Relaxed structures from a DFT study of Ru on B's site in Al7BN8 (Cm)

They can include metastable forms and reference structures, such as a clean host or a free molecule. Learned potentials proposed many of the starting structures, and made any amorphous part.

A periodic cell (Al42B5N48Ru, charge +3, net moment 2 μB), relaxed in HSE06:
96
Lattice="9.7657 0 0.0055 4.8829 -9.1373 0.0027 -0.0177 0 -10.5579" pbc="T T T"
Al 4.997 -6.074 -10.552
Al 5.007 -0.001 -10.551
N 12.897 -6.096 -10.538
Al 9.879 -3.066 -10.548
N 8.014 -3.043 -10.54
N 3.121 -0.001 -10.531
Al 7.335 -7.601 -9.787
Al 2.452 -1.539 -9.789
N 10.372 -7.584 -9.661
Al 12.251 -7.589 -9.691
Al 2.479 -4.625 -9.656
Al 7.363 -4.515 -9.653
N 5.488 -1.555 -9.664
Al 7.367 -1.551 -9.694
N 5.48 -7.637 -9.636
N 10.368 -4.596 -9.625
N 5.485 -4.544 -9.628
N 10.362 -1.502 -9.633
N 7.98 -7.573 -7.893
Al 9.987 -7.558 -7.887
Al 4.863 -7.532 -7.905
Al 4.944 -4.589 -7.866
Al 9.827 -4.551 -7.862
N 3.097 -1.566 -7.896
Al 5.104 -1.58 -7.89
Al 9.745 -1.609 -7.903
N 12.739 -7.498 -7.802
N 3.033 -4.747 -7.8
N 7.916 -4.393 -7.796
N 7.854 -1.641 -7.805
N 5.534 -6.105 -6.995
N 10.596 -6.059 -6.992
B 12.216 -6.082 -6.978
N 5.712 -3.079 -6.996
B 7.333 -3.055 -6.98
N 10.417 -3.034 -6.992
N 0.734 -0.003 -7.012
Ru 2.62 -0.001 -7.021
N 5.435 0 -6.989
Al 7.35 -0.001 -6.976
Al 7.35 -5.95 -6.944
Al 2.468 -3.189 -6.947
N 12.742 -6.096 -5.408
N 7.859 -3.044 -5.411
Al 4.868 -6.09 -5.271
N 8.012 -6.093 -5.252
N 3.129 -3.047 -5.255
Al 9.751 -3.05 -5.268
N 7.968 -0.001 -5.252
Al 9.896 -6.077 -5.239
Al 5.013 -3.062 -5.243
Al 0.052 -0.001 -5.167
N 3.031 -0.002 -5.216
Al 5.006 -0.001 -5.192
Al 2.495 -4.557 -4.352
N 5.498 -4.606 -4.358
N 10.381 -4.533 -4.355
N 5.491 -7.592 -4.348
N 10.385 -7.615 -4.336
Al 12.264 -7.627 -4.34
Al 7.378 -4.582 -4.349
Al 2.464 -1.661 -4.252
N 5.503 -1.525 -4.339
Al 7.381 -1.512 -4.342
N 10.373 -1.547 -4.345
Al 7.347 -7.48 -4.25
Al 4.947 -7.623 -2.552
Al 9.855 -7.595 -2.552
Al 4.961 -4.561 -2.577
Al 9.844 -4.579 -2.574
Al 4.972 -1.545 -2.555
N 12.805 -7.748 -2.512
N 7.935 -7.471 -2.478
N 7.924 -4.702 -2.521
N 3.042 -4.438 -2.523
N 3.051 -1.67 -2.481
Al 9.831 -1.516 -2.549
N 7.923 -1.392 -2.514
N 5.722 -6.09 -1.738
B 7.344 -6.059 -1.716
N 10.44 -6.082 -1.713
Al 12.274 -6.089 -1.703
B 2.461 -3.081 -1.719
N 5.557 -3.057 -1.716
Al 7.391 -3.051 -1.705
N 10.604 -3.049 -1.734
N 0.673 -0.001 -1.714
Al 2.509 -0.001 -1.715
N 5.716 -0.001 -1.741
B 7.342 -0.002 -1.73
N 7.87 -6.056 -0.143
N 2.987 -3.085 -0.145
N 7.867 -0.002 -0.138
Al 9.771 -6.074 -0.013
Al 4.888 -3.066 -0.015
Al 9.756 -0.001 -0.007

A periodic cell (Al42B5N48Ru, charge +2, net moment 1 μB), relaxed in HSE06:
96
Lattice="9.7657 0 0.0055 4.8829 -9.1373 0.0027 -0.0177 0 -10.5579" pbc="T T T"
Al 4.998 -6.078 -10.548
N 12.897 -6.092 -10.541
Al 9.882 -3.059 -10.545
N 8.015 -3.045 -10.544
N 3.12 -0.001 -10.527
Al 5.007 -0.001 -10.548
Al 7.336 -7.599 -9.762
Al 2.455 -1.54 -9.755
N 10.387 -7.584 -9.669
Al 12.261 -7.587 -9.684
Al 2.482 -4.62 -9.655
Al 7.365 -4.517 -9.653
N 5.504 -1.552 -9.671
Al 7.377 -1.551 -9.686
N 5.473 -7.635 -9.636
N 10.368 -4.596 -9.629
N 5.486 -4.541 -9.631
N 10.357 -1.502 -9.633
Al 4.886 -7.563 -7.879
N 8.007 -7.537 -7.936
Al 9.956 -7.548 -7.896
Al 4.946 -4.59 -7.864
Al 9.83 -4.545 -7.861
N 3.128 -1.597 -7.93
Al 5.067 -1.587 -7.899
Al 9.771 -1.572 -7.877
N 12.744 -7.497 -7.802
N 3.034 -4.745 -7.801
N 7.918 -4.392 -7.799
N 7.859 -1.64 -7.804
Ru 7.565 -9.123 -6.98
N 10.292 -9.135 -6.987
N 5.539 -6.101 -6.998
N 10.602 -6.059 -6.996
B 12.217 -6.081 -6.988
Al 7.362 -5.973 -6.968
Al 2.478 -3.157 -6.972
N 5.719 -3.076 -7.001
B 7.334 -3.052 -6.991
N 10.42 -3.035 -6.994
N 0.705 0 -7.012
Al 7.34 0 -6.98
N 12.747 -6.095 -5.408
N 7.863 -3.044 -5.411
Al 4.874 -6.091 -5.277
N 8.012 -6.096 -5.26
Al 5.013 -3.058 -5.251
N 3.129 -3.045 -5.262
Al 9.756 -3.047 -5.274
N 7.963 0 -5.253
Al 4.944 -9.136 -5.202
Al 9.897 -6.08 -5.247
N 3.026 -0.007 -5.154
Al 4.986 0 -5.185
Al 2.498 -4.553 -4.363
N 5.499 -4.603 -4.361
Al 7.38 -4.585 -4.359
N 10.382 -4.535 -4.358
N 5.485 -7.592 -4.347
N 10.39 -7.613 -4.335
Al 12.268 -7.627 -4.344
Al 7.347 -7.49 -4.256
Al 2.461 -1.652 -4.259
N 5.507 -1.525 -4.339
Al 7.385 -1.511 -4.346
N 10.365 -1.546 -4.345
Al 4.948 -7.624 -2.557
Al 9.853 -7.592 -2.554
Al 4.962 -4.562 -2.581
Al 9.845 -4.576 -2.579
Al 4.97 -1.546 -2.558
Al 9.831 -1.514 -2.554
N 12.805 -7.747 -2.512
N 7.932 -7.467 -2.477
N 7.926 -4.698 -2.527
N 3.043 -4.44 -2.529
N 3.049 -1.673 -2.48
N 7.923 -1.391 -2.513
N 5.719 -6.089 -1.738
B 7.347 -6.064 -1.715
N 10.439 -6.079 -1.715
Al 12.275 -6.087 -1.704
B 2.464 -3.074 -1.717
N 5.556 -3.058 -1.718
Al 7.391 -3.05 -1.707
N 10.602 -3.048 -1.735
N 0.674 0 -1.716
Al 2.51 -0.002 -1.706
N 5.713 0 -1.743
B 7.344 -0.001 -1.727
N 7.869 -6.057 -0.149
N 2.986 -3.081 -0.15
N 7.873 -0.001 -0.141
Al 9.772 -6.078 -0.012
Al 4.889 -3.059 -0.014
Al 9.763 0 -0.004

A periodic cell (Al42B5N48Ru, charge +1), relaxed in HSE06:
96
Lattice="9.7657 0 0.0055 4.8829 -9.1373 0.0027 -0.0177 0 -10.5579" pbc="T T T"
Al 5 -6.08 -10.544
N 12.898 -6.09 -10.541
Al 9.883 -3.057 -10.541
N 8.015 -3.046 -10.543
N 3.119 0 -10.52
Al 5.007 0 -10.546
Al 7.345 -7.59 -9.738
N 10.397 -7.585 -9.674
Al 12.266 -7.587 -9.676
Al 2.482 -4.619 -9.651
N 5.513 -1.552 -9.677
Al 7.382 -1.551 -9.679
Al 2.462 -1.547 -9.74
N 5.476 -7.633 -9.636
N 10.368 -4.598 -9.628
N 5.485 -4.54 -9.63
Al 7.366 -4.518 -9.648
N 10.359 -1.504 -9.633
N 3.139 -1.659 -7.951
Al 4.895 -7.588 -7.867
N 8.023 -7.477 -7.949
Al 9.931 -7.544 -7.902
Al 4.942 -4.593 -7.86
Al 9.825 -4.545 -7.857
Al 5.048 -1.593 -7.904
Al 9.778 -1.55 -7.865
N 12.742 -7.496 -7.8
N 3.03 -4.752 -7.799
N 7.913 -4.386 -7.795
N 7.856 -1.641 -7.802
Ru 7.607 -9.136 -7.025
N 5.532 -6.101 -6.997
N 10.604 -6.06 -6.997
B 12.216 -6.085 -6.992
Al 7.36 -5.985 -6.975
Al 2.477 -3.151 -6.978
N 5.72 -3.077 -7.001
B 7.333 -3.05 -6.995
N 10.414 -3.037 -6.994
N 0.668 -0.001 -7.011
N 5.393 0.001 -6.994
Al 7.33 0 -6.976
N 12.748 -6.092 -5.405
N 7.865 -3.045 -5.408
Al 4.875 -6.093 -5.276
N 8.007 -6.097 -5.257
Al 5.01 -3.052 -5.252
N 3.125 -3.04 -5.26
Al 9.757 -3.044 -5.274
Al 9.893 -6.085 -5.249
Al 0.074 0 -5.23
Al 4.947 0 -5.181
N 7.96 0 -5.249
N 3.052 0 -5.111
N 5.497 -4.599 -4.362
Al 7.379 -4.59 -4.364
Al 2.496 -4.547 -4.366
N 10.38 -4.537 -4.359
N 5.476 -7.59 -4.344
N 10.399 -7.61 -4.334
Al 12.269 -7.629 -4.346
Al 7.348 -7.524 -4.273
Al 2.465 -1.613 -4.276
N 5.516 -1.526 -4.337
Al 7.387 -1.508 -4.348
N 10.359 -1.546 -4.342
Al 4.951 -7.624 -2.56
Al 9.851 -7.591 -2.56
Al 4.962 -4.562 -2.584
Al 9.844 -4.574 -2.581
Al 4.968 -1.546 -2.563
Al 9.834 -1.513 -2.557
N 12.806 -7.748 -2.507
N 7.929 -7.461 -2.476
N 7.926 -4.694 -2.528
N 3.043 -4.442 -2.53
N 3.046 -1.676 -2.479
N 7.924 -1.389 -2.509
N 5.717 -6.087 -1.736
B 7.35 -6.069 -1.716
N 10.439 -6.077 -1.715
Al 12.275 -6.088 -1.704
B 2.467 -3.069 -1.718
N 5.556 -3.059 -1.718
Al 7.392 -3.049 -1.707
N 10.6 -3.049 -1.733
N 0.676 0.001 -1.715
Al 2.512 0 -1.702
N 5.712 0.001 -1.743
B 7.346 0 -1.723
N 7.869 -6.054 -0.153
N 2.987 -3.083 -0.155
N 7.879 0 -0.138
Al 9.772 -6.081 -0.01
Al 4.889 -3.057 -0.013
Al 0.005 0 -0.005

A periodic cell (Al42B5N48Ru, net moment 1 μB), relaxed in HSE06:
96
Lattice="9.7657 0 0.0055 4.8829 -9.1373 0.0027 -0.0177 0 -10.5579" pbc="T T T"
Al -0.002 0 -10.557
Al 5.001 -6.082 -10.539
N 12.897 -6.092 -10.537
Al 9.882 -3.06 -10.54
N 8.014 -3.049 -10.54
N 3.116 -0.002 -10.503
Al 5.007 -0.001 -10.539
Al 7.356 -7.577 -9.705
N 10.403 -7.587 -9.673
Al 12.269 -7.59 -9.666
Al 2.469 -1.573 -9.73
N 5.526 -1.552 -9.684
Al 7.388 -1.549 -9.672
N 5.479 -7.63 -9.633
Al 2.484 -4.618 -9.642
N 10.365 -4.6 -9.623
N 5.48 -4.538 -9.626
Al 7.364 -4.519 -9.636
N 10.359 -1.511 -9.637
N 8.036 -7.365 -7.965
N 3.159 -1.815 -8.016
Al 4.909 -7.601 -7.854
Al 9.897 -7.534 -7.901
Al 4.934 -4.593 -7.851
Al 5.015 -1.618 -7.916
Al 9.79 -1.547 -7.857
N 12.745 -7.508 -7.797
N 3.025 -4.791 -7.789
Al 9.817 -4.553 -7.848
N 7.907 -4.361 -7.785
N 7.86 -1.64 -7.802
Ru 2.774 -0.03 -7.074
N 5.53 -6.097 -6.991
N 10.611 -6.068 -6.993
B 12.22 -6.097 -6.998
Al 7.364 -5.977 -6.97
Al 2.48 -3.173 -6.987
N 5.729 -3.077 -6.997
B 7.336 -3.047 -7.002
N 10.412 -3.048 -6.991
N 0.662 -0.009 -7.022
N 5.366 -0.01 -7.007
Al 7.318 -0.006 -6.979
N 12.752 -6.096 -5.395
N 7.87 -3.037 -5.397
Al 4.877 -6.092 -5.274
N 3.126 -3.044 -5.259
Al 5.01 -3.046 -5.255
Al 9.762 -3.041 -5.272
Al 4.974 -9.135 -5.249
Al 9.798 -9.132 -5.18
N 12.846 -9.136 -5.249
N 8.011 -6.08 -5.245
Al 9.893 -6.087 -5.25
N 7.937 -9.117 -5.059
N 5.499 -4.594 -4.359
Al 7.381 -4.581 -4.36
Al 2.499 -4.547 -4.368
N 10.384 -4.538 -4.357
N 5.475 -7.587 -4.343
N 10.406 -7.61 -4.334
Al 12.273 -7.632 -4.347
Al 7.357 -7.529 -4.284
Al 2.477 -1.59 -4.295
N 5.519 -1.521 -4.338
Al 7.388 -1.501 -4.349
N 10.362 -1.544 -4.343
Al 4.956 -7.625 -2.562
Al 9.848 -7.589 -2.563
Al 4.963 -4.562 -2.583
Al 9.846 -4.574 -2.582
Al 4.965 -1.544 -2.567
Al 9.841 -1.511 -2.561
N 12.808 -7.75 -2.502
N 7.926 -7.449 -2.467
N 7.929 -4.684 -2.526
N 3.047 -4.452 -2.536
N 3.044 -1.68 -2.478
N 7.927 -1.386 -2.506
N 5.563 -9.136 -1.71
Al 7.4 -9.134 -1.692
N 10.593 -9.135 -1.738
B 12.235 -9.136 -1.717
N 5.715 -6.086 -1.733
B 7.356 -6.073 -1.708
N 10.44 -6.077 -1.713
Al 12.277 -6.09 -1.701
B 2.473 -3.068 -1.72
N 5.556 -3.057 -1.719
Al 7.393 -3.046 -1.703
N 10.598 -3.05 -1.734
N 7.867 -6.049 -0.158
N 2.984 -3.095 -0.18
N 7.887 0.001 -0.137
Al 9.77 -6.085 -0.006
Al 4.886 -3.054 -0.012

A periodic cell (Al42B5N48Ru, charge -1, net moment 2 μB), relaxed in HSE06:
96
Lattice="9.7657 0 0.0055 4.8829 -9.1373 0.0027 -0.0177 0 -10.5579" pbc="T T T"
Al 4.998 -6.078 -10.538
N 12.893 -6.088 -10.533
N 8.01 -3.052 -10.536
Al 9.88 -3.062 -10.536
N 3.118 -0.001 -10.534
Al 5.003 -0.002 -10.544
Al 7.356 -7.583 -9.715
N 10.416 -7.594 -9.683
Al 12.273 -7.591 -9.664
Al 2.474 -1.557 -9.719
N 5.533 -1.546 -9.686
Al 7.389 -1.549 -9.667
N 5.471 -7.629 -9.642
Al 2.479 -4.611 -9.633
N 10.357 -4.604 -9.62
N 5.474 -4.535 -9.623
Al 7.362 -4.529 -9.63
N 10.355 -1.511 -9.639
N 8.055 -7.271 -8.058
N 3.172 -1.87 -8.062
Al 4.916 -7.606 -7.854
Al 9.871 -7.533 -7.916
Al 4.988 -1.607 -7.919
Al 9.799 -1.533 -7.851
N 12.745 -7.508 -7.797
N 3.017 -4.798 -7.781
Al 4.926 -4.583 -7.847
Al 9.809 -4.557 -7.844
N 7.9 -4.342 -7.779
N 7.86 -1.633 -7.8
N 5.527 -6.091 -6.993
N 10.609 -6.073 -6.994
B 12.216 -6.101 -7.002
Al 7.367 -5.982 -6.988
Al 2.483 -3.158 -6.991
N 5.726 -3.066 -6.998
B 7.333 -3.037 -7.006
N 10.41 -3.049 -6.991
N 0.643 -0.001 -7.017
Ru 2.793 -0.002 -7.05
N 5.356 -0.002 -6.997
Al 7.308 -0.002 -6.972
N 12.753 -6.102 -5.393
N 7.87 -3.037 -5.396
Al 4.877 -6.094 -5.277
N 8.004 -6.086 -5.251
Al 9.888 -6.096 -5.255
N 3.121 -3.053 -5.253
Al 5.005 -3.044 -5.258
Al 9.76 -3.045 -5.274
Al 0.1 -0.001 -5.254
Al 4.882 -0.001 -5.165
N 7.963 -0.001 -5.245
N 3.068 0 -4.897
Al 2.496 -4.556 -4.371
N 5.497 -4.593 -4.362
Al 7.379 -4.583 -4.368
N 10.38 -4.545 -4.359
N 5.469 -7.584 -4.34
N 10.409 -7.608 -4.332
Al 12.272 -7.637 -4.346
Al 7.356 -7.539 -4.272
Al 2.473 -1.599 -4.275
N 10.352 -1.555 -4.338
N 5.527 -1.531 -4.335
Al 7.389 -1.503 -4.349
Al 4.952 -7.624 -2.563
Al 9.836 -7.589 -2.568
Al 4.957 -4.563 -2.585
Al 9.839 -4.577 -2.583
Al 4.953 -1.55 -2.571
Al 9.836 -1.516 -2.56
N 12.805 -7.753 -2.498
N 7.917 -7.423 -2.455
N 7.924 -4.674 -2.535
N 3.042 -4.465 -2.538
N 3.034 -1.716 -2.459
N 7.924 -1.387 -2.501
N 5.704 -6.082 -1.735
B 7.355 -6.071 -1.707
N 10.433 -6.079 -1.71
Al 12.27 -6.093 -1.697
B 2.473 -3.071 -1.709
N 5.55 -3.059 -1.713
N 10.588 -3.057 -1.732
Al 7.387 -3.046 -1.7
N 0.679 -0.001 -1.72
Al 2.519 -0.001 -1.718
N 5.705 -0.001 -1.747
B 7.348 -0.001 -1.72
N 7.856 -6.042 -0.177
N 2.973 -3.099 -0.181
N 7.89 -0.001 -0.14
Al 9.757 -6.093 0.001
Al 4.874 -3.047 -0.003
Al 0.018 -0.001 -0.002

A periodic cell (Al42B5N48Ru, charge -2, net moment 3 μB), relaxed in HSE06:
96
Lattice="9.7657 0 0.0055 4.8829 -9.1373 0.0027 -0.0177 0 -10.5579" pbc="T T T"
Al 5.002 -6.074 -10.531
Al 9.736 -6.101 -10.538
N 12.895 -6.079 -10.525
N 8.013 -3.059 -10.528
Al 9.884 -3.064 -10.529
Al 4.854 -3.037 -10.541
Al 0.011 0 -10.545
N 3.121 0 -10.535
Al 5.007 -0.001 -10.536
Al 7.369 -7.587 -9.691
N 10.422 -7.599 -9.679
Al 12.27 -7.583 -9.654
Al 2.487 -1.551 -9.694
Al 7.388 -1.554 -9.657
N 5.54 -1.538 -9.681
N 5.478 -7.622 -9.639
Al 2.483 -4.601 -9.617
N 10.359 -4.606 -9.613
N 5.476 -4.532 -9.616
Al 7.365 -4.535 -9.615
N 10.362 -1.516 -9.636
N 8.109 -7.232 -8.074
N 3.227 -1.909 -8.079
Al 4.887 -7.582 -7.857
Al 9.893 -7.575 -7.885
Al 5.01 -1.564 -7.888
Al 9.772 -1.556 -7.855
N 12.736 -7.462 -7.803
N 3.017 -4.793 -7.768
Al 4.925 -4.566 -7.836
Al 9.808 -4.573 -7.833
N 7.899 -4.345 -7.766
N 7.855 -1.675 -7.806
Ru 2.586 -0.002 -7.052
N 5.533 -6.082 -6.99
N 10.612 -6.074 -6.982
B 12.213 -6.1 -7.01
Al 7.377 -5.997 -6.987
Al 2.494 -3.141 -6.99
N 5.73 -3.065 -6.985
N 10.416 -3.056 -6.988
B 7.33 -3.037 -7.013
N 0.351 0 -7.016
N 5.519 -0.001 -6.983
Al 7.422 -0.001 -6.959
N 12.761 -6.103 -5.378
N 7.879 -3.034 -5.381
Al 4.884 -6.099 -5.273
Al 5.007 -3.044 -5.253
Al 9.768 -3.04 -5.271
N 8.007 -6.082 -5.243
Al 9.89 -6.095 -5.25
N 3.125 -3.056 -5.246
Al 0.068 -0.001 -5.234
Al 4.905 -0.001 -5.206
N 7.947 -0.001 -5.183
N 3.116 0 -4.856
Al 2.499 -4.557 -4.368
N 5.5 -4.595 -4.353
Al 7.382 -4.58 -4.365
N 10.383 -4.543 -4.35
N 5.479 -7.586 -4.332
Al 7.371 -7.55 -4.277
N 10.408 -7.601 -4.323
Al 12.262 -7.63 -4.328
Al 2.488 -1.588 -4.279
N 10.362 -1.552 -4.33
N 5.526 -1.538 -4.326
Al 7.38 -1.508 -4.331
Al 4.958 -7.622 -2.557
Al 9.832 -7.59 -2.566
Al 4.958 -4.559 -2.578
Al 9.841 -4.579 -2.576
Al 4.95 -1.549 -2.57
Al 9.842 -1.517 -2.554
N 12.81 -7.749 -2.479
N 7.926 -4.668 -2.53
N 3.044 -4.468 -2.533
N 3.032 -1.723 -2.45
N 7.928 -1.388 -2.482
N 7.914 -7.414 -2.448
N 5.704 -6.079 -1.729
B 7.358 -6.074 -1.698
N 10.431 -6.081 -1.698
Al 12.269 -6.091 -1.685
B 2.476 -3.064 -1.7
N 5.549 -3.057 -1.701
N 10.588 -3.059 -1.726
Al 7.387 -3.046 -1.688
N 0.681 0 -1.713
Al 2.522 0 -1.717
N 5.707 0 -1.741
B 7.352 0 -1.707
N 7.854 -6.042 -0.177
N 2.972 -3.096 -0.18
N 7.9 0 -0.126

A periodic cell (Al42B5N48Ru, charge -3, net moment 2 μB), relaxed in HSE06:
96
Lattice="9.7657 0 0.0055 4.8829 -9.1373 0.0027 -0.0177 0 -10.5579" pbc="T T T"
Al 5.004 -6.067 -10.53
Al 9.703 -6.123 -10.52
N 12.891 -6.064 -10.519
N 8.008 -3.073 -10.523
Al 9.887 -3.071 -10.528
Al 4.82 -3.014 -10.522
Al 5.018 0 -10.544
N 5.446 -7.62 -9.653
N 10.436 -7.607 -9.673
Al 7.401 -1.56 -9.651
N 5.556 -1.53 -9.676
N 10.328 -1.518 -9.653
Al 7.354 -7.723 -9.597
Al 12.282 -7.577 -9.648
Al 2.478 -4.573 -9.618
Al 7.359 -4.562 -9.615
N 10.35 -4.616 -9.612
N 5.467 -4.521 -9.614
Al 2.47 -1.416 -9.602
N 8.149 -7.132 -8.073
N 3.272 -2.023 -8.088
Al 4.912 -7.592 -7.86
Al 9.896 -7.586 -7.881
Al 5.014 -1.554 -7.885
Al 9.799 -1.543 -7.859
N 12.752 -7.469 -7.794
N 3.015 -4.815 -7.763
Al 4.918 -4.552 -7.837
Al 9.802 -4.585 -7.834
N 7.898 -4.326 -7.762
N 7.872 -1.669 -7.798
Ru 2.633 -0.014 -7.331
N 5.27 -9.136 -7.002
N 5.532 -6.074 -6.99
N 10.624 -6.08 -6.976
B 12.218 -6.112 -7.014
Al 7.374 -5.966 -6.975
Al 2.491 -3.175 -6.978
N 5.743 -3.058 -6.979
N 10.416 -3.062 -6.987
B 7.336 -3.026 -7.016
N 5.543 -0.001 -6.965
Al 7.437 -0.001 -6.953
N 12.765 -6.107 -5.365
N 7.883 -3.031 -5.368
Al 4.884 -6.095 -5.271
Al 9.892 -6.096 -5.25
Al 5.01 -3.041 -5.253
Al 9.767 -3.042 -5.269
N 8.008 -6.068 -5.236
N 3.126 -3.07 -5.24
Al 0.086 0 -5.231
Al 4.881 -0.001 -5.211
N 7.964 0 -5.176
N 7.987 -9.136 -4.844
Al 2.5 -4.564 -4.354
Al 7.383 -4.574 -4.351
N 5.48 -7.58 -4.332
N 10.405 -7.603 -4.322
Al 12.261 -7.633 -4.325
Al 7.372 -7.548 -4.29
N 5.5 -4.591 -4.347
N 10.383 -4.546 -4.344
Al 2.49 -1.589 -4.295
N 10.364 -1.556 -4.33
N 5.524 -1.535 -4.325
Al 7.379 -1.505 -4.328
Al 4.955 -7.616 -2.558
Al 9.82 -7.592 -2.565
Al 4.95 -4.556 -2.569
Al 9.833 -4.581 -2.567
Al 4.937 -1.545 -2.568
Al 9.839 -1.522 -2.556
N 12.807 -7.746 -2.478
N 7.903 -7.397 -2.466
N 7.923 -4.655 -2.524
N 3.041 -4.482 -2.528
N 3.019 -1.739 -2.47
N 7.926 -1.391 -2.481
Al 2.521 0 -1.764
N 5.718 0 -1.75
N 5.695 -6.077 -1.73
B 7.349 -6.095 -1.679
N 10.418 -6.087 -1.686
Al 12.259 -6.091 -1.674
N 10.578 -3.06 -1.728
B 2.467 -3.043 -1.683
N 5.535 -3.05 -1.689
Al 7.376 -3.045 -1.677
N 0.677 0.001 -1.726
B 7.35 0 -1.71
N 7.828 -6.078 -0.164
N 2.946 -3.06 -0.171
N 3.18 0 -0.077
N 7.894 0 -0.133
Al 0.016 0 0.001

A periodic cell (Al42B5N48Ru, charge -5, net moment 2 μB), relaxed in HSE06:
96
Lattice="9.7657 0 0.0055 4.8829 -9.1373 0.0027 -0.0177 0 -10.5579" pbc="T T T"
N 7.983 -3.091 -10.507
Al 9.864 -3.06 -10.526
Al 4.815 -3.034 -10.534
Al 4.989 -0.023 -10.542
N 5.438 -7.619 -9.666
N 10.427 -7.621 -9.697
Al 12.279 -7.588 -9.723
Al 2.471 -4.589 -9.693
N 5.525 -1.552 -9.656
Al 7.342 -7.709 -9.608
Al 7.361 -4.593 -9.612
N 10.34 -4.617 -9.635
N 5.471 -4.542 -9.621
Al 7.375 -1.586 -9.621
N 10.319 -1.517 -9.633
Al 2.466 -1.408 -9.558
N 8.145 -7.099 -8.097
N 3.235 -1.957 -7.997
Al 4.901 -7.594 -7.871
Al 9.889 -7.587 -7.904
N 12.745 -7.488 -7.881
N 3.012 -4.797 -7.857
Al 9.797 -4.593 -7.852
Al 4.996 -1.555 -7.862
Al 4.913 -4.573 -7.845
N 7.892 -4.327 -7.756
N 7.858 -1.677 -7.774
Al 9.782 -1.555 -7.847
Ru 7.498 -9.074 -7.309
B 12.227 -6.114 -7.082
N 10.43 -9.134 -6.967
N 5.523 -6.083 -6.978
N 10.605 -6.082 -7.024
Al 7.363 -5.968 -6.962
Al 2.496 -3.21 -6.959
N 5.732 -3.069 -6.976
N 10.414 -3.076 -6.99
B 7.334 -3.029 -7.003
N 0.353 -0.005 -7.006
Al 12.329 -9.109 -6.94
N 12.732 -6.12 -5.606
N 7.891 -3.031 -5.366
Al 9.926 -6.105 -5.263
Al 9.786 -3.063 -5.258
Al 9.792 -9.136 -5.199
Al 4.822 -6.107 -5.234
N 8.025 -6.08 -5.239
N 3.118 -3.133 -5.207
Al 4.996 -3.06 -5.245
Al 0.067 -0.005 -5.226
N 12.832 -9.097 -5.148
N 3.121 -0.029 -4.872
N 5.52 -4.59 -4.356
N 5.503 -7.608 -4.349
Al 7.386 -7.575 -4.298
N 10.427 -7.607 -4.328
Al 2.565 -4.717 -4.264
Al 7.392 -4.586 -4.343
N 10.403 -4.563 -4.346
Al 2.498 -1.618 -4.283
N 10.364 -1.563 -4.331
N 5.523 -1.548 -4.325
Al 7.38 -1.49 -4.319
Al 12.324 -7.498 -4.249
Al 4.859 -7.572 -2.591
Al 9.859 -7.611 -2.569
Al 4.855 -4.619 -2.595
Al 9.873 -4.581 -2.567
Al 4.92 -1.575 -2.564
Al 9.821 -1.509 -2.552
N 7.929 -7.41 -2.475
N 7.946 -4.684 -2.52
N 3.01 -1.664 -2.453
N 7.914 -1.475 -2.477
N 12.752 -7.97 -2.381
N 2.974 -4.242 -2.403
Al 12.335 -6.096 -1.891
Al 7.382 -9.103 -1.752
N 5.536 -9.111 -1.732
N 5.731 -6.086 -1.73
B 7.364 -6.097 -1.695
N 10.453 -6.097 -1.71
N 5.517 -3.094 -1.699
Al 7.359 -3.099 -1.677
B 2.472 -2.987 -1.658
N 10.541 -3.024 -1.708
N 5.685 -0.058 -1.73
B 7.338 -0.086 -1.684
N 7.849 -6.088 -0.176
N 8.037 -9.133 -0.057
N 12.9 -6.074 -0.061
N 2.938 -3.001 -0.111
N 7.88 -0.068 -0.091
Al 5.006 -6.077 -0.003
Al 9.746 -6.13 -0.001
Al 9.768 -0.007 -0.001
